Relaxed point defects in CuGaTe2 (I-42d)

Each is one defect in a periodic cell, named by the atoms that it adds and removes. Nearby atoms may have rearranged, and its site needn't be the most stable one. Unless it was free, the lattice is the bulk crystal's, which may come from another functional.

One Cu vacancy (Cu15Ga16Te32), relaxed in r2SCAN:
63
Lattice="-12.0641 0 0 0 -12.0641 0 18.0961 18.0961 12.0151" pbc="T T T"
Ga -9.076 -9.068 0.038
Cu -6.032 -6.032 0
Cu 0 -6.032 0.002
Ga -2.988 -2.996 0.038
Te -1.406 -1.437 1.43
Te 1.406 1.437 1.43
Te -1.436 -7.556 1.499
Te -7.473 -7.536 1.502
Te -4.591 -4.528 1.502
Te 1.436 -4.508 1.499
Te -7.476 -1.51 1.501
Te -4.588 1.51 1.501
Ga -3.005 -6.035 2.999
Ga 3.005 -6.029 2.999
Cu -6.037 -3.019 3.001
Cu -0.04 -2.97 2.962
Ga -3.002 -0.045 2.972
Ga 3.002 0.045 2.972
Cu -6.027 3.019 3.001
Cu 0.04 2.97 2.962
Te 4.52 -4.458 4.51
Te -1.501 -4.442 4.497
Te -4.528 -1.584 4.507
Te 1.511 -1.569 4.484
Te -1.511 1.569 4.484
Te 4.528 1.584 4.507
Te 1.501 4.442 4.497
Te -4.52 4.458 4.51
Cu 3.006 -3.01 6.002
Ga 0 0 5.991
Ga 6.032 0 6.008
Cu -3.006 3.01 6.002
Cu 3.022 3.026 6.013
Ga 0 6.032 6.008
Ga 6.032 6.032 6.024
Cu 9.042 9.038 6.013
Te 1.574 1.512 7.505
Te 7.616 1.504 7.508
Te 4.463 4.521 7.531
Te 10.474 4.531 7.518
Te 1.59 7.533 7.518
Te 7.601 7.543 7.531
Te 4.448 10.56 7.508
Te 10.49 10.552 7.505
Ga 6.077 3.03 9.043
Ga 12.067 3.027 9.016
Ga 5.987 9.034 9.043
Ga 12.061 9.037 9.016
Cu 3.013 12.069 9.014
Cu 9.051 12.059 9.014
Cu 9.002 5.992 9.053
Cu 3.062 6.072 9.053
Te 13.588 4.596 10.516
Te 10.54 7.468 10.516
Te 7.542 10.62 10.515
Te 13.568 10.623 10.513
Te 4.522 13.508 10.515
Te 10.56 13.505 10.513
Te 7.469 4.626 10.585
Te 4.595 7.438 10.585
Cu 12.064 6.032 12.013
Ga 15.1 9.021 11.977
Ga 9.028 15.108 11.977
